Relaxed surfaces of Pt3Mg2O10H4 (R-3)

Miller indices refer to the conventional cell with roughly a = 29.8 Å, c = 3.1 Å. A slab's termination, or an adsorbate's site, needn't be the most stable one. Unless it was free, the lattice is the bulk crystal's, which may come from another functional.

A (7-3-41) slab (60 H, 30 Mg, 150 O and 45 Pt atoms), relaxed in r2SCAN with the first 149 atoms held:
285
Lattice="17.2144 0 0 -7.9462 18.452 0 0 0 29.2046" pbc="T T F"
Mg 7.477 9.95 11.421
Mg 5.478 13.111 11.38
Pt 2.439 2.001 11.485
O 12.461 2.112 11.473
Pt 4.162 4.618 11.47
O 13.077 7.124 11.467
Pt 5.885 7.235 11.454
Pt 0.189 13.844 11.47
Mg -7.1 17.738 11.519
Mg -5.1 14.577 11.56
H -3.894 17.022 11.617
H -0.179 1.806 11.687
O 13.982 4.199 11.696
H 7.989 12.265 11.663
O 5.497 17.649 11.708
O 14.928 1.387 11.839
O 6.484 14.829 11.936
O 0.584 1.312 12.029
O 2.3 3.982 11.994
O 4.058 6.59 11.982
O 5.673 9.174 11.998
O 7.117 11.977 11.95
O 1.825 12.778 12.046
O -3.371 13.586 12.029
O 8.204 17.093 11.997
H 4.599 17.409 11.989
H 7.268 14.358 12.233
O 1.296 15.382 12.188
O -4.035 16.235 12.167
Mg 10.857 11.277 12.321
Pt 11.933 8.445 12.514
H 8.114 16.319 12.561
Pt 12.864 5.54 12.727
Pt 2.923 14.345 12.744
Pt -2.356 15.186 12.71
Pt 13.794 2.635 12.94
H 9.667 13.212 12.893
Mg 6.924 18.254 13.133
H 10.513 15.173 13.22
O 4.602 13.296 13.286
O -0.73 14.149 13.266
O 7.929 9.767 13.424
O 3.938 15.946 13.425
O -1.258 16.753 13.407
O 2.84 1.905 13.456
O 4.454 4.489 13.471
O 6.212 7.097 13.46
H -4.033 12.122 13.465
O 9.577 12.438 13.457
O -5.917 14.702 13.518
O -6.55 17.554 13.503
O 10.799 9.692 13.615
O -4.931 11.883 13.746
O 11.745 6.88 13.757
H 8.691 9.273 13.767
H 4.461 12.509 13.837
H -7.422 17.267 13.79
Mg 7.666 11.793 13.935
Mg 5.666 14.954 13.894
Mg 1.036 1.129 14.033
Pt 2.628 3.844 13.999
O 12.65 3.955 13.987
Pt 4.351 6.461 13.984
O 13.266 8.967 13.981
Pt 6.073 9.078 13.968
Pt 0.378 15.687 13.984
H 4.241 0.414 14.131
Mg -4.911 16.42 14.074
O 13.632 1.04 14.222
H 0.01 3.649 14.201
O 14.171 6.043 14.21
H 8.178 14.108 14.177
O 15.117 3.23 14.353
O 6.672 16.673 14.449
O 16.339 0.485 14.511
H 12.734 0.8 14.503
O 0.772 3.155 14.543
O 2.489 5.825 14.508
O 4.247 8.433 14.496
O 5.861 11.017 14.512
O 7.306 13.821 14.464
O -3.182 15.429 14.543
O 2.014 14.621 14.56
H 7.456 16.201 14.747
O 1.485 17.225 14.702
O -3.847 18.078 14.681
Mg 11.045 13.12 14.835
Pt 12.122 10.288 15.028
H 8.303 18.162 15.075
Pt 13.052 7.383 15.241
Pt -2.168 17.029 15.224
Pt 3.112 16.189 15.258
H 9.856 15.055 15.407
Pt 13.983 4.478 15.454
Mg 15.059 1.645 15.647
H -6.512 17.017 15.734
O 4.791 15.139 15.8
O -0.541 15.992 15.78
O 6.877 0.144 15.921
O 8.118 11.611 15.938
O 4.126 17.789 15.939
O 1.585 0.945 16.017
O 3.029 3.748 15.97
O 4.643 6.332 15.985
O 6.401 8.94 15.974
H -3.844 13.966 15.979
O 9.766 14.281 15.971
O -5.728 16.545 16.032
O 10.988 11.535 16.129
H 0.713 0.658 16.304
O 11.934 8.723 16.271
H 8.88 11.116 16.281
O -4.742 13.726 16.26
Mg 7.855 13.637 16.449
H 4.65 14.352 16.351
Mg 5.855 16.797 16.408
Mg 1.224 2.972 16.547
Pt 2.817 5.688 16.513
O 12.839 5.798 16.501
Pt 4.54 8.304 16.498
O -3.759 10.811 16.495
Pt 6.262 10.921 16.482
Pt 0.567 17.53 16.498
H 4.43 2.257 16.645
Mg -4.722 18.264 16.587
O 13.821 2.883 16.736
H 0.199 5.492 16.715
O -2.855 7.886 16.724
H 8.367 15.951 16.691
O -1.909 5.074 16.867
O 14.808 0.064 16.963
O -0.687 2.328 17.025
H 12.923 2.643 17.017
O 2.678 7.669 17.022
O 4.436 10.277 17.01
O 6.05 12.861 17.025
O 7.495 15.664 16.978
O 0.961 4.998 17.057
O 2.202 16.465 17.074
O -2.993 17.272 17.057
O 9.62 0.617 17.216
O 4.289 1.469 17.195
Mg -5.98 14.964 17.348
H 7.645 18.044 17.261
Pt -4.904 12.131 17.542
H 16.438 1.553 17.589
Pt 5.968 0.42 17.738
Pt -3.973 9.226 17.755
Pt 3.301 18.032 17.772
O 0.746 11.644 7.203
H 10.05 13.669 7.591
H 9.686 8.152 7.749
H 10.503 10.885 7.743
Pt 2.427 10.955 7.689
O 4.206 9.983 7.824
H 8.065 5.345 8.031
H 4.135 9.039 8.016
O -5.652 17.002 7.962
O 3.971 0.946 8.249
O 5.65 3.535 8.203
O 7.42 6.035 8.205
O 10.584 14.032 8.299
H 12.868 8.188 8.415
O 9.198 8.581 8.454
O 3.619 12.299 8.467
O -1.709 13.016 8.475
O 10.816 11.041 8.634
O 11.964 8.055 8.717
Pt 2.311 0.119 8.92
Pt 3.972 2.735 8.904
Pt 5.687 5.313 8.922
H 7.693 10.312 8.904
Pt -0.138 12.073 8.938
H 7.744 14.793 8.886
Mg 10.099 15.869 8.877
O 12.712 5.18 8.953
Mg 7.445 7.944 8.961
Mg 5.34 11.192 9.013
H -4.027 15.004 8.954
H 9.024 18.42 9.093
O 13.638 2.287 9.192
Mg -5.442 12.653 9.161
O 6.904 9.962 9.338
O 6.329 17.886 9.279
O 1.571 10.968 9.444
O 6.157 12.926 9.439
O 8.194 15.44 9.436
O 2.129 2.113 9.494
O 3.854 4.739 9.496
O 5.571 7.299 9.469
H 7.115 12.956 9.457
O -7.505 17.894 9.521
O -4.236 14.34 9.624
Mg 10.63 9.347 9.694
O 1.115 13.524 9.691
O -3.751 11.797 9.881
Pt 11.854 6.537 10.002
Pt 12.736 3.639 10.188
H 9.426 11.153 10.233
Pt -2.604 13.281 10.197
Pt 2.724 12.497 10.256
Pt 13.654 0.749 10.413
Mg 6.841 16.371 10.564
H 10.151 13.246 10.724
O 4.352 11.41 10.831
O -0.951 12.315 10.799
O 2.67 0.117 10.89
O 4.251 2.673 10.927
O 6.01 5.277 10.91
O 3.728 14.066 10.934
O -1.443 14.896 10.893
O -6.635 15.786 10.931
O 7.752 7.883 10.978
H -4.278 10.369 10.954
O 9.374 10.533 10.974
H 9.703 15.382 10.989
O 10.675 7.812 11.091
O 10.996 12.931 11.063
O 12.065 10.018 11.243
O 11.591 4.999 11.268
H 8.497 7.391 11.357
H 4.173 10.654 11.41
Pt 14.196 6.34 17.94
O 12.347 1.09 18.222
O 7.225 1.862 18.228
Mg 15.218 3.444 18.151
H -3.651 15.943 18.179
O 4.972 16.977 18.346
O -0.386 17.785 18.257
H 1.525 0.377 18.547
O 3.133 5.655 18.505
O 4.786 8.229 18.498
O 6.525 10.856 18.494
O 8.243 13.537 18.459
H 9.569 16.91 18.525
O -4.512 15.656 18.55
O 1.852 2.932 18.68
O 11.281 13.392 18.692
O 2.396 0.072 18.813
Mg 14.043 0.268 18.819
O 12.175 10.576 18.796
O 9.948 16.062 18.788
O -3.542 12.722 18.914
H 8.925 12.984 18.858
Pt 8.694 0.812 19.041
Mg 1.322 4.966 19.039
O 13.087 7.639 19.018
Pt 2.937 7.65 19.014
Pt 4.653 10.244 19.024
Pt 6.327 12.864 19.002
Mg 7.855 15.496 19.047
H 4.772 16.252 18.954
Mg 3.502 1.781 19.095
H 1.117 2.474 19.101
O -2.651 9.81 19.158
O 14.014 4.748 19.273
O -1.685 7.024 19.295
H 13.076 4.572 19.392
H 0.391 7.428 19.436
O 2.271 18.107 19.445
O 5.115 0.551 19.52
O 15.007 1.938 19.481
O 7.574 17.444 19.465
O 4.643 12.062 19.629
O 1.163 6.895 19.677
O 2.945 9.458 19.676
Mg -5.591 16.775 19.738
O -0.472 4.291 19.848
O 6.289 14.517 19.863
Pt -4.583 14.136 19.975
H -0.522 3.392 20.192
H 14.526 2.241 20.256
Pt -3.702 11.225 20.25
H 7.985 17.783 20.263
Pt -2.803 8.33 20.449
Mg -1.816 5.552 20.527
O 7.866 1.244 20.705
Pt 6.052 1.667 20.824
O 4.154 2.387 20.877
O -5.045 15.522 21.137
O -4.48 12.647 21.253
H 4.067 3.187 21.397
O -3.561 9.706 21.527
O -2.727 6.727 21.758
H 14.018 6.883 22.577

A (7-3-41) slab (60 H, 30 Mg, 150 O and 45 Pt atoms), relaxed in r2SCAN with the first 149 atoms held:
285
Lattice="17.2144 0 0 -7.9462 18.452 0 0 0 29.2046" pbc="T T F"
Mg 7.477 9.95 11.421
Mg 5.478 13.111 11.38
Pt 2.439 2.001 11.485
O 12.461 2.112 11.473
Pt 4.162 4.618 11.47
O 13.077 7.124 11.467
Pt 5.885 7.235 11.454
Pt 0.189 13.844 11.47
Mg -7.1 17.738 11.519
Mg -5.1 14.577 11.56
H -3.894 17.022 11.617
H -0.179 1.806 11.687
O 13.982 4.199 11.696
H 7.989 12.265 11.663
O 5.497 17.649 11.708
O 14.928 1.387 11.839
O 6.484 14.829 11.936
O 0.584 1.312 12.029
O 2.3 3.982 11.994
O 4.058 6.59 11.982
O 5.673 9.174 11.998
O 7.117 11.977 11.95
O 1.825 12.778 12.046
O -3.371 13.586 12.029
O 8.204 17.093 11.997
H 4.599 17.409 11.989
H 7.268 14.358 12.233
O 1.296 15.382 12.188
O -4.035 16.235 12.167
Mg 10.857 11.277 12.321
Pt 11.933 8.445 12.514
H 8.114 16.319 12.561
Pt 12.864 5.54 12.727
Pt 2.923 14.345 12.744
Pt -2.356 15.186 12.71
Pt 13.794 2.635 12.94
H 9.667 13.212 12.893
Mg 6.924 18.254 13.133
H 10.513 15.173 13.22
O 4.602 13.296 13.286
O -0.73 14.149 13.266
O 7.929 9.767 13.424
O 3.938 15.946 13.425
O -1.258 16.753 13.407
O 2.84 1.905 13.456
O 4.454 4.489 13.471
O 6.212 7.097 13.46
H -4.033 12.122 13.465
O 9.577 12.438 13.457
O -5.917 14.702 13.518
O -6.55 17.554 13.503
O 10.799 9.692 13.615
O -4.931 11.883 13.746
O 11.745 6.88 13.757
H 8.691 9.273 13.767
H 4.461 12.509 13.837
H -7.422 17.267 13.79
Mg 7.666 11.793 13.935
Mg 5.666 14.954 13.894
Mg 1.036 1.129 14.033
Pt 2.628 3.844 13.999
O 12.65 3.955 13.987
Pt 4.351 6.461 13.984
O 13.266 8.967 13.981
Pt 6.073 9.078 13.968
Pt 0.378 15.687 13.984
H 4.241 0.414 14.131
Mg -4.911 16.42 14.074
O 13.632 1.04 14.222
H 0.01 3.649 14.201
O 14.171 6.043 14.21
H 8.178 14.108 14.177
O 15.117 3.23 14.353
O 6.672 16.673 14.449
O 16.339 0.485 14.511
H 12.734 0.8 14.503
O 0.772 3.155 14.543
O 2.489 5.825 14.508
O 4.247 8.433 14.496
O 5.861 11.017 14.512
O 7.306 13.821 14.464
O -3.182 15.429 14.543
O 2.014 14.621 14.56
H 7.456 16.201 14.747
O 1.485 17.225 14.702
O -3.847 18.078 14.681
Mg 11.045 13.12 14.835
Pt 12.122 10.288 15.028
H 8.303 18.162 15.075
Pt 13.052 7.383 15.241
Pt -2.168 17.029 15.224
Pt 3.112 16.189 15.258
H 9.856 15.055 15.407
Pt 13.983 4.478 15.454
Mg 15.059 1.645 15.647
H -6.512 17.017 15.734
O 4.791 15.139 15.8
O -0.541 15.992 15.78
O 6.877 0.144 15.921
O 8.118 11.611 15.938
O 4.126 17.789 15.939
O 1.585 0.945 16.017
O 3.029 3.748 15.97
O 4.643 6.332 15.985
O 6.401 8.94 15.974
H -3.844 13.966 15.979
O 9.766 14.281 15.971
O -5.728 16.545 16.032
O 10.988 11.535 16.129
H 0.713 0.658 16.304
O 11.934 8.723 16.271
H 8.88 11.116 16.281
O -4.742 13.726 16.26
Mg 7.855 13.637 16.449
H 4.65 14.352 16.351
Mg 5.855 16.797 16.408
Mg 1.224 2.972 16.547
Pt 2.817 5.688 16.513
O 12.839 5.798 16.501
Pt 4.54 8.304 16.498
O -3.759 10.811 16.495
Pt 6.262 10.921 16.482
Pt 0.567 17.53 16.498
H 4.43 2.257 16.645
Mg -4.722 18.264 16.587
O 13.821 2.883 16.736
H 0.199 5.492 16.715
O -2.855 7.886 16.724
H 8.367 15.951 16.691
O -1.909 5.074 16.867
O 14.808 0.064 16.963
O -0.687 2.328 17.025
H 12.923 2.643 17.017
O 2.678 7.669 17.022
O 4.436 10.277 17.01
O 6.05 12.861 17.025
O 7.495 15.664 16.978
O 0.961 4.998 17.057
O 2.202 16.465 17.074
O -2.993 17.272 17.057
O 9.62 0.617 17.216
O 4.289 1.469 17.195
Mg -5.98 14.964 17.348
H 7.645 18.044 17.261
Pt -4.904 12.131 17.542
H 16.438 1.553 17.589
Pt 5.968 0.42 17.738
Pt -3.973 9.226 17.755
Pt 3.301 18.032 17.772
O 0.746 11.649 7.2
H 10.046 13.667 7.592
H 9.687 8.153 7.745
H 10.506 10.885 7.739
Pt 2.426 10.96 7.685
O 4.206 9.986 7.82
H 8.066 5.348 8.031
H 4.132 9.043 8.01
O -5.655 17.005 7.96
O 3.972 0.947 8.249
O 5.65 3.536 8.205
O 7.418 6.037 8.199
O 10.584 14.032 8.297
H 12.871 8.194 8.419
O 9.201 8.58 8.453
O 3.62 12.302 8.466
O -1.71 13.016 8.475
O 10.817 11.042 8.631
O 11.967 8.058 8.717
Pt 2.31 0.12 8.918
Pt 3.974 2.735 8.905
Pt 5.689 5.316 8.922
H 7.691 10.317 8.904
Pt -0.139 12.074 8.937
H 7.745 14.787 8.892
Mg 10.098 15.868 8.877
O 12.718 5.181 8.957
Mg 7.447 7.948 8.96
Mg 5.338 11.193 9.012
H -4.025 15.003 8.954
H 9.024 18.422 9.092
O 13.64 2.288 9.195
Mg -5.442 12.653 9.161
O 6.903 9.963 9.336
O 6.336 17.889 9.282
O 1.571 10.97 9.441
O 6.16 12.925 9.438
O 8.194 15.441 9.434
O 2.13 2.114 9.492
O 3.856 4.739 9.495
O 5.573 7.298 9.468
H 7.118 12.945 9.463
O -7.505 17.896 9.52
O -4.236 14.34 9.623
Mg 10.631 9.35 9.693
O 1.115 13.525 9.691
O -3.752 11.797 9.881
Pt 11.855 6.541 10.003
Pt 12.737 3.642 10.19
H 9.425 11.154 10.231
Pt -2.604 13.281 10.197
Pt 2.723 12.498 10.255
Pt 13.654 0.75 10.415
Mg 6.843 16.37 10.565
H 10.149 13.247 10.723
O 4.351 11.41 10.829
O -0.951 12.315 10.797
O 2.67 0.118 10.887
O 4.252 2.673 10.927
O 6.01 5.275 10.909
O 3.728 14.066 10.934
O -1.443 14.895 10.893
O -6.634 15.788 10.929
O 7.752 7.883 10.977
H -4.279 10.372 10.954
O 9.374 10.532 10.971
H 9.704 15.382 10.991
O 10.675 7.812 11.089
O 10.995 12.931 11.061
O 12.065 10.017 11.241
O 11.591 5 11.265
H 8.498 7.393 11.357
H 4.172 10.655 11.409
Pt 14.196 6.343 17.942
O 12.35 1.093 18.2
Mg 15.218 3.447 18.154
H -3.65 15.937 18.187
O 7.211 1.859 18.272
O 4.973 16.979 18.347
O -0.398 17.782 18.253
H 1.512 0.371 18.545
O 3.134 5.655 18.504
O 4.787 8.228 18.497
O 6.525 10.856 18.493
O 8.243 13.537 18.459
H 9.572 16.911 18.522
O -4.514 15.654 18.552
O 1.854 2.931 18.68
O 11.277 13.391 18.689
O 2.386 0.068 18.807
Mg 14.043 0.271 18.815
O 12.172 10.576 18.791
O 9.947 16.06 18.786
O -3.545 12.72 18.914
H 8.928 12.986 18.857
Pt 8.703 0.806 19.049
Mg 1.323 4.965 19.04
O 13.085 7.638 19.013
Pt 2.938 7.65 19.015
Pt 4.655 10.243 19.025
Pt 6.328 12.864 19.002
Mg 7.858 15.497 19.047
H 4.777 16.256 18.959
Mg 3.5 1.77 19.093
H 1.119 2.474 19.101
O -2.648 9.811 19.152
O 14.017 4.752 19.277
O -1.681 7.024 19.288
H 13.078 4.58 19.403
H 0.392 7.426 19.436
O 5.092 0.51 19.514
O 15.003 1.939 19.48
O 7.573 17.445 19.463
O 2.322 18.177 19.467
O 4.644 12.061 19.629
O 1.165 6.894 19.678
O 2.948 9.456 19.679
Mg -5.59 16.772 19.74
O -0.471 4.29 19.845
O 6.289 14.518 19.861
Pt -4.59 14.13 19.978
H -0.519 3.393 20.196
H 14.527 2.242 20.258
Pt -3.692 11.223 20.254
H 7.983 17.785 20.261
Mg -1.809 5.558 20.528
Pt -2.782 8.336 20.453
O 7.851 1.155 20.729
Pt 6.044 1.592 20.836
O 4.168 2.37 20.871
O -5.056 15.517 21.14
O -4.484 12.645 21.255
H 4.115 3.194 21.357
O -3.529 9.717 21.533
O -2.702 6.734 21.766
H 14.08 6.905 22.602

A (43-71) slab (60 H, 30 Mg, 150 O and 45 Pt atoms), relaxed in r2SCAN with the first 141 atoms held:
285
Lattice="17.2144 0 0 7.9462 18.452 0 0 0 28.9234" pbc="T T F"
Mg 14.682 6.191 11.468
H 12.596 0.106 11.708
O 0.498 0.447 11.89
Mg 13.613 2.63 11.872
H 18.46 3.338 11.866
O 19.677 8.359 11.879
O 21.102 10.965 11.924
O 9.855 16.079 11.947
O 24.199 16.284 11.932
O 9.96 1.894 11.989
Pt 5.59 3.829 12.007
O 9.243 4.386 11.977
O 18.421 5.628 12.024
O 22.671 13.603 11.954
O 10.99 13.254 12.072
H 4.103 0.344 12.188
O 2.029 2.913 12.226
H 17.549 5.267 12.212
O 3.205 0.005 12.332
O 12.083 10.313 12.278
H 7.747 15.808 12.301
Mg 17.872 7.576 12.446
Pt 19.276 10.267 12.38
Pt 20.81 12.912 12.403
Pt 22.344 15.558 12.426
Mg 23.747 18.249 12.36
O 13.254 7.368 12.474
H 16.658 10.017 12.506
O 12.322 15.512 12.528
H 16.124 2.105 12.594
O 14.43 4.46 12.58
H 12.356 7.028 12.618
O 13.415 12.57 12.734
O 15.252 1.745 12.782
O 7.216 2.987 12.829
Pt 10.869 3.544 12.799
O 6.499 5.478 12.817
H 15.214 4.034 12.94
Mg 2.846 4.743 12.934
O 15.961 6.926 12.916
O 17.42 9.541 12.874
O 14.55 9.746 12.859
O 18.948 12.222 12.852
O 20.517 14.86 12.882
O 21.943 17.466 12.927
H 3.863 7.267 13.098
Mg 1.777 1.182 13.338
H 15.871 6.155 13.485
Pt 10.989 16.754 13.468
O 12.548 2.711 13.636
O 11.695 5.219 13.582
O 4.575 3.997 13.738
Pt 8.135 4.608 13.66
O 3.722 6.505 13.684
Pt 12.108 13.834 13.66
H 17.613 3.061 13.835
Pt 13.228 10.914 13.853
Mg 14.493 8.035 13.982
H 12.407 1.949 14.222
O 17.524 2.29 14.404
Mg 13.424 4.473 14.386
H 18.271 5.182 14.38
O 19.488 10.202 14.393
O 20.913 12.808 14.438
O 24.01 18.127 14.446
O 9.771 3.738 14.503
Pt 5.401 5.672 14.521
O 9.054 6.229 14.491
O 18.233 7.471 14.538
O 22.483 15.447 14.468
O 9.666 17.922 14.461
O 10.801 15.098 14.586
H 3.914 2.188 14.702
O 19.055 4.756 14.74
H 17.36 7.111 14.726
O 3.016 1.848 14.846
O 11.894 12.156 14.792
H 24.773 17.652 14.815
Mg 15.612 1.64 14.874
Pt 19.087 12.11 14.894
Pt 20.621 14.756 14.917
Pt 22.155 17.401 14.94
O 13.066 9.212 14.988
Mg 17.683 9.419 14.96
H 16.469 11.86 15.02
O 12.133 17.356 15.042
H 15.935 3.949 15.108
O 14.241 6.303 15.094
H 12.168 8.872 15.132
O 13.226 14.414 15.248
O 15.063 3.588 15.296
O 7.027 4.83 15.343
Pt 10.68 5.387 15.313
O 6.31 7.322 15.331
O 13.808 0.857 15.441
Mg 19.872 6.586 15.448
O 15.772 8.769 15.43
O 17.231 11.384 15.388
O 14.361 11.589 15.373
O 18.759 14.065 15.366
O 20.329 16.703 15.396
H 15.025 5.878 15.454
H 20.889 9.11 15.612
Mg 1.588 3.025 15.852
Pt 2.854 0.145 15.981
H 15.682 7.998 15.999
O 11.506 7.062 16.096
O 12.359 4.554 16.15
Pt 7.946 6.451 16.174
O 20.748 8.348 16.198
Pt 11.919 15.677 16.174
H 17.425 4.904 16.349
O 4.386 5.841 16.252
Pt 13.039 12.757 16.366
Mg 14.304 9.878 16.496
H 12.218 3.792 16.736
O 17.335 4.134 16.918
Mg 13.235 6.316 16.9
H 18.082 7.025 16.894
O 19.299 12.045 16.907
O 1.531 1.313 16.975
O 15.875 1.518 16.96
O 9.582 5.581 17.017
Pt 5.212 7.516 17.035
O 8.865 8.072 17.005
O 20.724 14.651 16.952
O 22.294 17.29 16.982
O 18.044 9.314 17.052
O 10.612 16.941 17.1
H 3.725 4.031 17.216
H 17.172 8.954 17.24
H 16.638 1.043 17.328
O 18.866 6.599 17.254
O 11.706 13.999 17.306
Mg 15.423 3.484 17.388
O 2.827 3.691 17.36
Pt 18.898 13.954 17.408
Pt 20.432 16.599 17.431
Pt 14.02 0.792 17.454
O 12.877 11.055 17.502
Mg 17.495 11.262 17.474
H 11.705 14.533 6.455
O 11.101 14.565 7.197
O 12.124 11.596 7.379
O 13.218 8.675 7.613
O 13.935 5.803 7.655
H 4.487 3.007 7.997
O 6.694 0.669 8.273
Pt 11.212 12.902 8.429
Mg 10.048 15.696 8.391
Pt 12.286 10.019 8.595
O 12.325 1.853 8.734
O 4.202 2.384 8.672
H 8.636 17.793 8.725
H 18.304 3.355 8.839
Pt 13.339 7.123 8.824
H 2.627 0.955 8.887
Pt 8.443 0.302 8.966
Mg 14.38 4.41 8.989
O 19.504 6.718 8.95
O 8.629 16.902 9.096
O 21.095 9.146 9.287
O 5.459 11.774 9.303
O 7.091 14.35 9.328
O 10.21 0.164 9.528
Mg 13.827 0.88 9.469
H 7.88 13.823 9.526
O 9.942 14.131 9.517
Pt 5.852 1.724 9.619
O 9.548 2.74 9.573
O 11.076 11.349 9.642
H 12.238 16.766 9.636
H 16.219 0.269 9.721
O 2.099 0.971 9.692
O 18.539 3.796 9.658
O 11.303 16.556 9.733
O 14.75 2.636 9.875
Mg 18.056 5.687 9.896
Pt 19.418 8.309 9.887
O 12.146 8.448 9.854
Pt 20.971 10.95 9.891
Pt 22.542 13.573 9.949
Mg 24.026 16.249 9.894
O 23.374 18.221 9.95
H 16.831 8.121 9.998
O 12.38 13.636 9.957
H 15.682 2.506 10.079
O 16.008 5.188 10.068
Pt 11.102 1.752 10.237
O 13.266 5.527 10.161
O 14.546 7.89 10.231
O 13.467 10.698 10.164
O 6.676 3.568 10.321
Mg 2.971 2.777 10.353
H 12.393 5.149 10.376
O 17.53 7.613 10.431
O 19.111 10.295 10.364
O 20.695 12.952 10.391
O 22.201 15.554 10.412
H 16.241 4.341 10.461
O 7.521 1.069 10.561
H 4.156 5.387 10.566
Mg 9.912 17.802 10.799
Pt 11.132 14.882 10.959
O 12.795 0.852 11.128
Pt 8.371 2.766 11.145
O 11.922 3.396 11.096
O 3.912 4.652 11.141
Pt 12.252 11.972 11.145
H 0.561 1.155 11.235
O 4.748 2.174 11.259
Pt 13.363 9.067 11.336
H 16.286 13.719 17.405
O 3.941 0.745 17.568
O 14.018 8.135 17.592
H 11.968 10.752 17.63
H 15.668 5.898 17.728
O 14.849 5.4 17.834
O 6.825 6.663 17.848
Pt 10.481 7.228 17.811
O 6.067 9.168 17.847
O 17.029 13.258 17.825
O 12.995 16.28 17.756
O 12.215 0.077 17.932
O 15.592 10.655 17.934
O 14.091 13.439 17.919
O 18.582 15.899 17.883
O 13.631 2.66 18.003
Mg 19.555 8.393 18.011
H 20.614 10.922 17.967
H 14.8 7.882 18.1
Mg 18.552 4.846 18.447
Pt 2.593 1.997 18.541
O 11.371 8.874 18.554
O 20.447 10.188 18.578
O 12.134 6.382 18.667
O 4.187 7.699 18.705
Pt 7.647 8.335 18.709
H 15.513 10.039 18.676
Pt 11.652 17.554 18.738
Pt 12.732 14.649 18.9
H 11.889 5.63 19.219
Mg 14.108 11.797 19.168
O 15.829 3.409 19.38
O 19.023 13.975 19.414
O 20.597 16.54 19.428
O 14.246 0.732 19.457
O 9.334 7.485 19.518
Mg 13.123 8.24 19.525
Pt 4.868 9.334 19.543
O 8.571 9.924 19.473
O 1.72 3.201 19.638
O 17.269 5.788 19.611
O 2.617 0.371 19.665
O 17.867 11.375 19.74
H 16.553 2.955 19.834
Mg 15.358 5.39 19.939
H 17.749 8.493 19.851
O 18.708 8.514 19.868
Mg 17.147 13.309 19.874
O 11.696 15.929 19.889
Pt 18.75 15.941 19.891
Pt 12.404 0.088 19.978
Pt 13.981 2.715 19.988
H 17.702 6.547 20.015
O 13.823 10.039 20.024
Pt 10.178 9.177 20.101
H 17.045 11.015 20.1
O 12.619 13.042 20.085
O 14.659 7.193 20.244
O 6.432 8.44 20.254
Mg 19.423 10.295 20.271
O 15.465 12.548 20.456
H 11.743 12.975 20.472
O 16.994 15.214 20.525
O 12.315 1.87 20.627
H 16.312 15.887 20.58
O 18.661 17.713 20.597
O 13.97 4.255 20.978
H 15.01 7.664 21.002
O 21.263 10.047 21.038
H 13.789 10.12 20.98
O 11.786 8.444 21.085
H 14.977 12.969 21.166
H 11.506 7.768 21.709
